Relaxed crystal structures

Cd3BeS4 (P-43m), relaxed in r2SCAN+rVV10:
{"group": "P-43m", "cell": {"a": 5.591}, "sites": [["Cd", "3c", 0, 0.5, 0.5], ["Be", "1a", 0, 0, 0], ["S", "4e", 0.2218, 0.2218, 0.2218]]}
